Relaxed point defects in MoTe2 (P63/mmc)

Each is one defect in a periodic cell, named by the atoms that it adds and removes. Nearby atoms may have rearranged, and its site needn't be the most stable one. Unless it was free, the lattice is the bulk crystal's, which may come from another functional.

One Te vacancy (Mo24Te47), relaxed in r2SCAN:
71
Lattice="-10.6906 -6.1722 0 10.6906 -6.1722 0 0 0 14.7373" pbc="T T T"
Te -3.566 -8.228 1.894
Te 0 -8.224 1.889
Te 3.566 -8.228 1.894
Te -8.904 -5.146 1.889
Te -5.343 -5.144 1.896
Te -1.783 -5.141 1.896
Te 1.783 -5.141 1.896
Te 5.343 -5.144 1.896
Te 8.904 -5.146 1.889
Te -3.565 -2.059 1.896
Te 0 -2.06 1.894
Te 3.565 -2.059 1.896
Mo 0 -10.287 3.669
Mo -5.345 -7.201 3.687
Mo -1.782 -7.201 3.683
Mo 1.782 -7.201 3.683
Mo 5.345 -7.201 3.687
Mo -7.127 -4.115 3.683
Mo -3.564 -4.115 3.689
Mo 0 -4.115 3.687
Mo 3.564 -4.115 3.689
Mo 7.127 -4.115 3.683
Mo -1.781 -1.029 3.683
Mo 1.781 -1.029 3.683
Te -1.776 -11.312 5.467
Te 1.776 -11.312 5.467
Te -3.561 -8.231 5.474
Te 0 -8.237 5.467
Te 3.561 -8.231 5.474
Te -5.348 -5.143 5.476
Te -1.781 -5.147 5.476
Te 1.781 -5.147 5.476
Te 5.348 -5.143 5.476
Te -3.561 -2.055 5.476
Te 0 -2.055 5.474
Te 3.561 -2.055 5.476
Te -5.316 -7.218 9.239
Te 5.316 -7.218 9.239
Te -3.564 -4.115 9.222
Te 0 -4.081 9.239
Te 3.564 -4.115 9.222
Te -3.444 -10.298 9.26
Te 3.444 -10.298 9.26
Te -1.713 -7.299 9.26
Te 1.713 -7.299 9.26
Te -8.959 -7.092 9.26
Te 8.959 -7.092 9.26
Mo -3.518 -8.256 11.042
Mo 3.518 -8.256 11.042
Mo -7.134 -8.217 11.01
Mo 7.134 -8.217 11.01
Mo -1.774 -5.156 11.01
Mo 1.774 -5.156 11.01
Mo -5.36 -5.144 11.01
Mo 5.36 -5.144 11.01
Mo 0 -2.005 11.042
Mo -1.655 -11.243 11.1
Mo 1.655 -11.243 11.1
Mo 0 -8.376 11.1
Te -8.897 -7.166 12.824
Te -5.34 -7.204 12.793
Te -1.745 -7.208 12.824
Te 1.745 -7.208 12.824
Te 5.34 -7.204 12.793
Te 8.897 -7.166 12.824
Te -7.152 -4.143 12.824
Te -3.564 -4.115 12.788
Te 0 -4.108 12.793
Te 3.564 -4.115 12.788
Te 7.152 -4.143 12.824
Te 0 -10.287 12.986
